Relaxed structures: Ia-3 Sc2O3(100) on F-43m GaN(100)

1 cell of Sc2O3(100) on 10 of GaN(100), with [001] along [02-1]; the film is strained by +2.2% and +2.2% in the plane and −1.9% along its normal. The learned potential PET-MAD placed the film on the substrate, for up to three pairs of terminations. DFT then relaxed up to 6 Å on each side of the interface, with the rest of the substrate held and the rest of the film rigid, and the same atoms of each slab alone.

The strained slab of Ia-3 Sc2O3(100) alone (96 O and 64 Sc atoms), relaxed in r2SCAN+rVV10:
160
Lattice="-3.1795 9.5386 0 -9.5386 -3.1795 0 0 0 34.56" pbc="T T F"
O -7.423 7.264 6.735
Sc -4.419 1.812 7.917
Sc -5.988 6.708 7.889
Sc -5.617 -1.845 8.088
Sc -2.557 4.79 8.259
O -4.62 5.23 8.386
O -4.542 0.09 8.65
O -10.331 0.89 8.669
O -9.812 6.066 8.734
O -5.968 2.427 8.766
O -9.835 -2.08 8.863
O -4.969 8.048 8.854
O -3.246 2.969 8.968
O -7.08 -0.819 9.153
O -11.568 3.1 9.33
O -7.363 6.992 9.384
Sc -8.189 -2.436 9.81
Sc -1.302 2.333 9.875
Sc -3.279 -0.79 10.136
Sc -6.299 0.738 10.057
Sc -9.869 2.2 10.133
Sc -5.076 3.918 10.058
Sc -3.706 7.117 10.129
Sc -8.586 5.566 10.215
O -8.074 1.4 10.938
O -6.685 4.813 10.915
O -2.573 0.964 10.956
O -12.124 5.375 10.976
O -5 -0.35 11.332
O -9.239 3.899 11.286
O -3.996 5.266 11.26
O -9.471 -1.453 11.429
O -10.792 0.972 11.351
O -5.515 2.372 11.434
O -9.712 6.662 11.395
O -5.164 7.796 11.532
Sc -0.958 0.043 12.117
Sc -7.371 3.115 12.091
Sc -4.062 1.228 12.45
Sc -9.072 0.272 12.465
Sc -10.687 5.093 12.458
Sc -5.658 5.982 12.468
Sc -5.775 -1.602 12.827
Sc -2.606 4.722 12.804
O -7.641 -0.835 13.478
O -3.62 3 13.478
O -11.104 3.307 13.477
O -7.085 7.143 13.477
O -2.355 0.542 13.6
O -8.099 1.889 13.6
O -6.625 4.418 13.601
O -12.371 5.766 13.6
O -5.076 0.095 13.976
O -10.549 0.613 13.976
O -4.176 5.694 13.975
O -9.649 6.213 13.976
Sc -8.157 -2.41 14.868
Sc -3.387 -0.821 14.867
Sc -6.901 0.658 14.868
Sc -2.132 2.247 14.867
Sc -9.748 2.359 14.867
Sc -4.978 3.95 14.868
Sc -7.824 5.651 14.867
Sc -3.055 7.241 14.867
O -9.846 -1.495 15.759
O -5.78 2.203 15.759
O -8.946 4.105 15.759
O -4.88 7.803 15.76
O -7.124 -1.048 16.135
O -11.396 2.83 16.134
O -3.33 3.478 16.135
O -7.602 7.356 16.135
O -2.872 0.754 16.257
O -8.39 1.41 16.257
O -6.337 4.897 16.258
O -11.854 5.553 16.257
Sc -1.003 -0.025 16.93
Sc -7.363 3.154 16.93
Sc -8.839 -0.367 17.281
Sc -4.297 1.906 17.281
Sc -10.428 4.402 17.281
Sc -5.887 6.675 17.281
Sc -5.773 -1.615 17.632
Sc -2.594 4.745 17.631
O -4.745 0.128 18.304
O -10.264 0.784 18.304
O -4.461 5.524 18.305
O -9.979 6.179 18.305
O -9.805 -1.941 18.428
O -6.012 2.586 18.427
O -8.714 3.721 18.427
O -4.92 8.248 18.427
O -7.356 -0.665 18.802
O -3.29 3.034 18.803
O -11.435 3.274 18.803
O -7.37 6.972 18.803
Sc -8.158 -2.41 19.695
Sc -3.389 -0.82 19.694
Sc -6.234 0.882 19.694
Sc -9.746 2.359 19.694
Sc -1.465 2.471 19.694
Sc -4.978 3.949 19.694
Sc -8.491 5.426 19.694
Sc -3.722 7.017 19.695
O -2.587 0.925 20.586
O -8.059 1.444 20.587
O -6.667 4.864 20.586
O -12.139 5.383 20.586
O -5.037 -0.35 20.961
O -10.781 0.997 20.962
O -3.945 5.311 20.962
O -9.689 6.658 20.962
O -9.516 -1.462 21.084
O -5.495 2.374 21.084
O -9.231 3.933 21.084
O -5.21 7.769 21.084
Sc -7.364 3.141 21.734
Sc -0.991 -0.005 21.759
Sc -9.073 0.309 22.112
Sc -4.06 1.273 22.091
Sc -10.66 5.093 22.093
Sc -5.628 5.981 22.097
Sc -2.641 4.667 22.439
Sc -5.767 -1.572 22.467
O -11.157 3.276 23.031
O -7.617 -0.832 23.132
O -3.661 2.993 23.126
O -2.343 0.572 23.212
O -8.141 1.888 23.229
O -6.604 4.42 23.163
O -12.314 5.804 23.309
O -7.078 7.182 23.277
O -5.059 0.146 23.619
O -10.569 0.572 23.607
O -4.197 5.705 23.581
O -9.626 6.27 23.646
Sc -7.729 5.517 24.341
Sc -3.27 -0.658 24.42
Sc -9.866 2.323 24.423
Sc -3.079 7.135 24.429
Sc -8.043 -2.381 24.511
Sc -6.832 0.807 24.498
Sc -2.312 2.389 24.695
Sc -4.952 3.975 24.749
O -8.956 4.088 25.167
O -4.753 7.971 25.238
O -6.049 2.355 25.412
O -9.905 -1.423 25.619
O -11.353 3.034 25.716
O -3.31 3.624 25.699
O -7.168 -0.883 25.797
O -6.51 5 25.821
O -2.814 0.642 25.895
O -8.587 1.456 25.904
O -11.697 5.858 26.192
Sc -1.043 -0.069 26.3
Sc -7.519 3.384 26.472
Sc -8.717 -0.262 26.646
Sc -10.317 4.378 26.66
O -8.898 3.8 27.822

The interface (90 Ga, 90 N, 96 O and 64 Sc atoms), relaxed in r2SCAN+rVV10:
340
Lattice="-3.1795 9.5386 0 -9.5386 -3.1795 0 0 0 56" pbc="T T F"
N -9.602 -1.588 7.111
N -6.423 1.591 7.111
N -9.602 4.771 7.111
N -3.243 4.771 7.111
N -6.423 7.95 7.111
Ga -9.533 -2.916 8.322
Ga -9.533 -0.263 8.327
Ga -3.174 -0.263 8.327
Ga -6.354 0.264 8.322
Ga -6.354 2.916 8.327
Ga -9.533 3.443 8.322
Ga -3.174 3.443 8.322
Ga -9.533 6.096 8.327
Ga -3.174 6.096 8.327
Ga -6.354 6.623 8.322
N -7.947 -0.003 9.43
N -4.769 0.005 9.429
N -1.588 -0.003 9.43
N -11.127 3.177 9.43
N -7.949 3.185 9.429
N -4.768 3.177 9.43
N -1.59 3.185 9.429
N -11.128 6.364 9.429
N -7.947 6.356 9.43
N -4.769 6.364 9.429
Ga -7.931 -1.589 10.567
Ga -4.786 -1.589 10.562
Ga -11.111 1.59 10.567
Ga -7.966 1.59 10.562
Ga -4.752 1.59 10.567
Ga -1.607 1.59 10.562
Ga -11.146 4.77 10.562
Ga -7.931 4.77 10.567
Ga -4.786 4.77 10.562
Ga -4.752 7.95 10.567
N -9.539 -1.59 11.669
N -6.358 -1.589 11.684
N -9.538 1.59 11.684
N -6.36 1.59 11.669
N -3.179 1.59 11.684
N -9.539 4.77 11.669
N -6.358 4.77 11.684
N -3.18 4.77 11.669
N -6.36 7.949 11.669
N -3.179 7.949 11.684
Ga -9.539 0 12.804
Ga -6.359 0 12.804
Ga -3.18 0 12.804
Ga 0 0 12.804
Ga -9.539 3.18 12.804
Ga -6.359 3.18 12.804
Ga -3.18 3.18 12.804
Ga -9.539 6.359 12.804
Ga -6.359 6.359 12.804
Ga -3.179 6.359 12.804
N -7.949 0 13.928
N -4.769 0 13.928
N -1.59 0 13.928
N -11.128 3.179 13.928
N -7.949 3.179 13.928
N -4.769 3.179 13.928
N -1.59 3.179 13.928
N -11.128 6.359 13.928
N -7.949 6.359 13.928
N -4.769 6.359 13.928
Ga -7.949 -1.59 15.052
Ga -4.769 -1.59 15.052
Ga -7.949 1.59 15.052
Ga -4.769 1.59 15.052
Ga -1.59 1.59 15.052
Ga -11.128 4.769 15.052
Ga -7.949 4.769 15.052
Ga -4.769 4.769 15.052
Ga -1.59 4.769 15.052
Ga -4.769 7.949 15.052
N -9.539 -1.59 16.176
N -6.359 -1.59 16.176
N -9.539 1.59 16.176
N -6.359 1.59 16.176
N -3.18 1.59 16.176
N -9.539 4.769 16.176
N -6.359 4.769 16.176
N -3.18 4.769 16.176
N -6.359 7.949 16.176
N -3.18 7.949 16.176
Ga -9.539 0 17.3
Ga -6.359 0 17.3
Ga -3.18 0 17.3
Ga 0 0 17.3
Ga -9.539 3.18 17.3
Ga -6.359 3.18 17.3
Ga -3.18 3.18 17.3
Ga -9.539 6.359 17.3
Ga -6.359 6.359 17.3
Ga -3.179 6.359 17.3
N -7.949 0 18.424
N -4.769 0 18.424
N -1.59 0 18.424
N -11.128 3.179 18.424
N -7.949 3.179 18.424
N -4.769 3.179 18.424
N -1.59 3.179 18.424
N -11.128 6.359 18.424
N -7.949 6.359 18.424
N -4.769 6.359 18.424
Ga -7.949 -1.59 19.548
Ga -4.769 -1.59 19.548
Ga -7.949 1.59 19.548
Ga -4.769 1.59 19.548
Ga -1.59 1.59 19.548
Ga -11.128 4.769 19.548
Ga -7.949 4.769 19.548
Ga -4.769 4.769 19.548
Ga -1.59 4.769 19.548
Ga -4.769 7.949 19.548
N -9.539 -1.59 20.672
N -6.359 -1.59 20.672
N -9.539 1.59 20.672
N -6.359 1.59 20.672
N -3.18 1.59 20.672
N -9.539 4.769 20.672
N -6.359 4.769 20.672
N -3.18 4.769 20.672
N -6.359 7.949 20.672
N -3.18 7.949 20.672
Ga -9.536 -3.172 21.775
Ga -9.568 0.009 21.806
Ga -6.387 0.011 21.789
Ga -3.187 0.01 21.789
Ga -9.504 3.17 21.803
Ga -6.351 3.17 21.806
Ga -3.183 3.179 21.811
Ga -3.162 6.348 21.779
Ga -9.539 6.355 21.78
Ga -6.338 6.353 21.781
N -7.98 0.027 22.929
N -4.796 0.042 22.891
N -1.581 0.024 22.89
N -7.92 3.142 22.949
N -11.108 3.153 22.897
N -7.939 6.31 22.869
N -4.742 6.343 22.884
N -11.133 6.388 22.891
N -4.768 3.176 22.956
N -1.608 3.185 22.967
Ga -7.947 7.929 23.895
Ga -8.008 -1.557 24.014
Ga -11.086 4.759 23.96
Ga -4.693 7.955 23.969
Ga -7.959 1.573 24.129
Ga -4.797 1.597 24.092
Ga -1.631 1.562 24.064
Ga -7.873 4.747 24.054
Ga -4.762 4.786 24.062
Ga -1.626 4.803 24.094
N -6.357 7.897 24.923
N -6.358 -1.572 25.032
N -9.498 4.725 25.055
N -3.102 7.995 25.076
N -3.189 1.516 25.224
N -6.322 4.769 25.243
N -3.219 4.859 25.22
N -9.575 -1.581 25.253
N -9.561 1.561 25.254
N -6.395 1.609 25.298
Ga -9.651 6.348 26.03
Ga -3.185 -0.243 26.215
Ga -6.031 -0.038 26.156
Ga -6.043 6.428 26.157
Ga -9.985 -0.005 26.303
Ga -3.314 3.233 26.281
Ga -12.427 6.314 26.267
Ga -9.453 3.198 26.36
Ga -3.229 6.532 26.407
Ga -6.482 3.268 26.651
N -4.684 -0.575 27.264
N -10.925 6.339 27.322
N -4.809 7.196 27.262
O -4.766 3.021 27.419
O -11.114 3.217 27.361
N -1.839 3.205 27.489
N -8.098 3.614 27.56
Sc -10.141 4.948 28.768
Sc -3.078 1.978 28.889
Sc -1.743 4.947 29.024
Sc -4.954 -1.301 29.212
O -8.856 6.234 29.672
O -4.255 0.651 29.835
O -9.594 0.844 29.802
O -1.606 1.013 29.774
O -3.438 5.87 29.809
O -11.535 5.758 29.928
O -10.411 3.356 30.141
O -2.689 3.405 30.215
O -6.497 -0.745 30.348
O -6.637 7.592 30.36
Sc -0.88 2.541 30.968
Sc -2.642 7.375 30.991
Sc -2.627 -0.223 31.065
Sc -9.043 2.228 31.138
Sc -7.441 5.936 31.149
Sc -10.459 7.023 31.073
Sc -4.053 4.584 31.189
Sc -5.682 0.853 31.252
O -8.762 -1.38 31.996
O -4.845 2.702 31.978
O -8.261 4.105 31.951
O -4.322 8.165 31.998
O -7.369 1.555 32.315
O -5.75 5.266 32.272
O -4.361 -0.028 32.435
O -10.09 1.04 32.402
O -3.007 5.749 32.432
O -8.72 6.812 32.391
O -1.908 1.239 32.479
O -11.169 5.562 32.537
Sc -0.178 0.208 33.149
Sc -6.554 3.408 33.072
Sc -8.489 0.082 33.485
Sc -3.675 1.702 33.503
Sc -9.406 5.091 33.496
Sc -4.611 6.722 33.486
Sc -4.952 -1.38 33.888
Sc -1.769 4.984 33.901
O -6.697 -0.349 34.52
O -2.554 3.116 34.52
O -10.532 3.672 34.52
O -6.389 7.135 34.52
O -9.155 -1.614 34.642
O -5.278 2.656 34.643
O -7.808 4.13 34.642
O -3.931 8.402 34.642
O -4.002 0.207 35.017
O -9.602 1.107 35.018
O -3.483 5.68 35.018
O -9.083 6.58 35.018
Sc -7.45 -1.837 35.909
Sc -5.747 1.009 35.91
Sc -0.979 2.598 35.91
Sc -9.038 2.932 35.91
Sc -4.046 3.855 35.909
Sc -7.337 5.779 35.909
Sc -2.568 7.368 35.91
Sc -5.635 8.625 35.91
O -1.893 0.911 36.802
O -7.493 1.811 36.802
O -5.592 4.977 36.801
O -11.191 5.877 36.802
O -6.218 -0.639 37.177
O -10.745 3.155 37.177
O -2.341 3.633 37.177
O -6.867 7.427 37.176
O -8.943 -1.097 37.299
O -4.799 2.368 37.3
O -8.287 4.421 37.299
O -4.143 7.885 37.299
Sc -0.183 0.214 37.972
Sc -6.542 3.394 37.972
Sc -7.791 0.328 38.323
Sc -3.022 1.918 38.323
Sc -10.064 4.87 38.323
Sc -5.295 6.46 38.323
Sc -4.952 -1.375 38.674
Sc -1.773 4.983 38.674
O -4.173 0.492 39.347
O -9.569 0.776 39.346
O -3.517 6.01 39.347
O -8.913 6.296 39.346
O -1.449 0.951 39.469
O -7.111 2.043 39.469
O -5.976 4.745 39.469
O -11.637 5.836 39.47
O -6.662 -0.679 39.845
O -10.361 3.387 39.844
O -2.724 3.401 39.845
O -6.422 7.466 39.845
Sc -2.679 -0.247 40.737
Sc -5.747 1.008 40.736
Sc -8.815 2.265 40.736
Sc -0.978 2.599 40.736
Sc -4.27 4.522 40.736
Sc -7.338 5.777 40.736
Sc -10.405 7.034 40.736
Sc -2.568 7.368 40.737
O -8.771 -1.382 41.628
O -4.832 2.698 41.628
O -8.252 4.09 41.629
O -4.314 8.17 41.628
O -4.386 -0.025 42.004
O -10.046 1.068 42.003
O -3.039 5.72 42.004
O -8.7 6.812 42.004
O -1.928 1.241 42.126
O -7.323 1.526 42.126
O -5.763 5.262 42.126
O -11.158 5.547 42.127
Sc -6.543 3.394 42.737
Sc -0.184 0.216 42.775
Sc -8.447 0.118 43.148
Sc -3.709 1.663 43.145
Sc -9.377 5.127 43.146
Sc -4.638 6.671 43.148
Sc -4.953 -1.376 43.468
Sc -1.774 4.983 43.579
O -6.671 -0.382 44.114
O -6.413 7.171 44.114
O -5.313 2.585 44.192
O -7.772 4.204 44.192
O -9.131 -1.592 44.28
O -3.955 8.382 44.279
O -2.575 3.108 44.362
O -10.51 3.682 44.363
O -3.97 0.203 44.638
O -9.116 6.586 44.637
O -9.651 1.094 44.693
O -3.434 5.696 44.695
Sc -8.767 3.003 45.446
Sc -4.317 3.784 45.446
Sc -0.899 2.478 45.467
Sc -2.645 7.492 45.464
Sc -7.335 -1.789 45.552
Sc -5.749 8.577 45.551
Sc -5.628 0.998 45.66
Sc -7.457 5.789 45.659
O -7.44 1.763 46.226
O -5.649 5.021 46.227
O -1.681 0.759 46.276
O -11.405 6.031 46.277
O -6.326 -0.593 46.818
O -4.828 2.474 46.823
O -8.261 4.317 46.824
O -6.758 7.38 46.816
O -9.153 -0.954 47.13
O -3.935 7.748 47.129
Sc -0.185 0.215 47.357
Sc -7.721 0.483 47.744
Sc -5.362 6.304 47.739
Sc -6.544 3.398 47.835
O -7.281 1.897 48.896
O -5.809 4.899 48.897

The strained slab of Ia-3 Sc2O3(100) alone (96 O and 64 Sc atoms), relaxed in r2SCAN+rVV10:
160
Lattice="-3.1795 9.5386 0 -9.5386 -3.1795 0 0 0 34.56" pbc="T T F"
O -10.577 3.3 6.698
O -2.459 3.468 6.698
Sc -2.912 2.052 7.844
Sc -10.123 4.714 7.845
Sc -1.749 4.973 7.759
Sc -4.928 -1.386 8.223
O -4.344 0.623 8.493
O -8.69 6.143 8.492
O -9.566 0.871 8.777
O -1.522 0.989 8.786
O -11.513 5.777 8.786
O -3.471 5.896 8.777
O -6.413 -0.848 9.325
O -6.623 7.614 9.326
O -2.652 3.337 9.371
O -10.385 3.429 9.371
Sc -10.379 -0.601 9.94
Sc -2.657 7.367 9.94
Sc -2.549 -0.206 10.044
Sc -10.487 6.972 10.045
Sc -5.641 0.867 10.131
Sc -7.394 5.899 10.131
Sc -9.06 2.182 10.15
Sc -3.976 4.585 10.15
O -4.856 2.67 10.91
O -8.18 4.096 10.91
O -8.714 -1.401 10.963
O -4.322 8.168 10.963
O -7.323 1.505 11.243
O -5.713 5.261 11.243
O -4.34 -0.017 11.33
O -8.696 6.783 11.33
O -10.062 0.988 11.406
O -2.974 5.778 11.407
O -1.883 1.204 11.485
O -11.153 5.562 11.485
Sc -6.518 3.383 12.02
Sc -0.159 0.203 12.126
Sc -8.451 0.061 12.449
Sc -3.657 1.697 12.449
Sc -9.379 5.069 12.449
Sc -4.585 6.705 12.449
Sc -4.928 -1.387 12.827
Sc -1.748 4.973 12.864
O -6.672 -0.36 13.477
O -2.529 3.105 13.476
O -10.507 3.661 13.477
O -6.364 7.124 13.476
O -9.13 -1.625 13.599
O -5.253 2.645 13.6
O -7.783 4.12 13.599
O -3.906 8.391 13.599
O -3.978 0.196 13.974
O -9.577 1.096 13.975
O -3.458 5.669 13.975
O -9.059 6.57 13.975
Sc -7.425 -1.848 14.866
Sc -5.722 0.998 14.867
Sc -0.954 2.587 14.866
Sc -9.014 2.921 14.867
Sc -4.021 3.844 14.866
Sc -7.313 5.768 14.866
Sc -2.543 7.357 14.866
Sc -5.61 8.614 14.866
O -1.868 0.9 15.759
O -7.468 1.8 15.758
O -5.567 4.966 15.758
O -11.167 5.866 15.758
O -6.194 -0.65 16.134
O -10.72 3.144 16.134
O -2.316 3.622 16.134
O -6.842 7.416 16.133
O -8.918 -1.108 16.256
O -4.774 2.357 16.256
O -8.262 4.41 16.256
O -4.118 7.874 16.256
Sc -0.159 0.203 16.929
Sc -6.518 3.383 16.929
Sc -7.766 0.317 17.28
Sc -2.997 1.907 17.28
Sc -10.039 4.859 17.28
Sc -5.27 6.449 17.279
Sc -4.927 -1.386 17.63
Sc -1.748 4.973 17.63
O -4.148 0.481 18.304
O -9.544 0.765 18.303
O -3.492 5.999 18.303
O -8.888 6.285 18.303
O -1.424 0.94 18.426
O -7.086 2.032 18.425
O -5.951 4.734 18.425
O -11.613 5.825 18.427
O -6.638 -0.69 18.801
O -10.336 3.376 18.801
O -2.699 3.39 18.802
O -6.398 7.455 18.802
Sc -2.655 -0.258 19.694
Sc -5.722 0.998 19.693
Sc -8.79 2.255 19.693
Sc -0.954 2.588 19.693
Sc -4.245 4.511 19.693
Sc -7.313 5.766 19.693
Sc -10.38 7.023 19.693
Sc -2.543 7.357 19.694
O -8.746 -1.393 20.585
O -4.807 2.687 20.585
O -8.227 4.08 20.586
O -4.289 8.159 20.585
O -4.361 -0.035 20.96
O -10.021 1.057 20.959
O -3.014 5.71 20.96
O -8.675 6.801 20.96
O -1.903 1.23 21.082
O -7.298 1.515 21.082
O -5.739 5.251 21.083
O -11.133 5.537 21.083
Sc -0.159 0.205 21.731
Sc -6.519 3.383 21.694
Sc -8.423 0.107 22.105
Sc -3.685 1.652 22.102
Sc -9.352 5.116 22.103
Sc -4.613 6.66 22.105
Sc -4.928 -1.387 22.425
Sc -1.749 4.972 22.535
O -6.647 -0.393 23.071
O -5.288 2.574 23.148
O -7.747 4.193 23.149
O -6.388 7.16 23.071
O -9.106 -1.603 23.237
O -3.93 8.371 23.236
O -2.55 3.097 23.319
O -10.485 3.671 23.32
O -3.945 0.192 23.595
O -9.626 1.083 23.65
O -9.091 6.575 23.594
O -3.409 5.685 23.651
Sc -0.874 2.467 24.423
Sc -8.742 2.992 24.403
Sc -4.293 3.773 24.403
Sc -2.62 7.481 24.42
Sc -7.31 -1.799 24.509
Sc -5.724 8.566 24.507
Sc -5.604 0.987 24.616
Sc -7.433 5.778 24.616
O -1.656 0.749 25.233
O -7.415 1.752 25.182
O -5.625 5.01 25.183
O -11.38 6.02 25.233
O -6.301 -0.604 25.775
O -4.803 2.463 25.779
O -8.237 4.306 25.78
O -6.733 7.369 25.773
O -9.128 -0.965 26.087
O -3.91 7.737 26.086
Sc -0.16 0.204 26.314
Sc -7.696 0.472 26.701
Sc -5.337 6.293 26.696
Sc -6.519 3.387 26.791
O -7.257 1.886 27.852
O -5.784 4.888 27.853
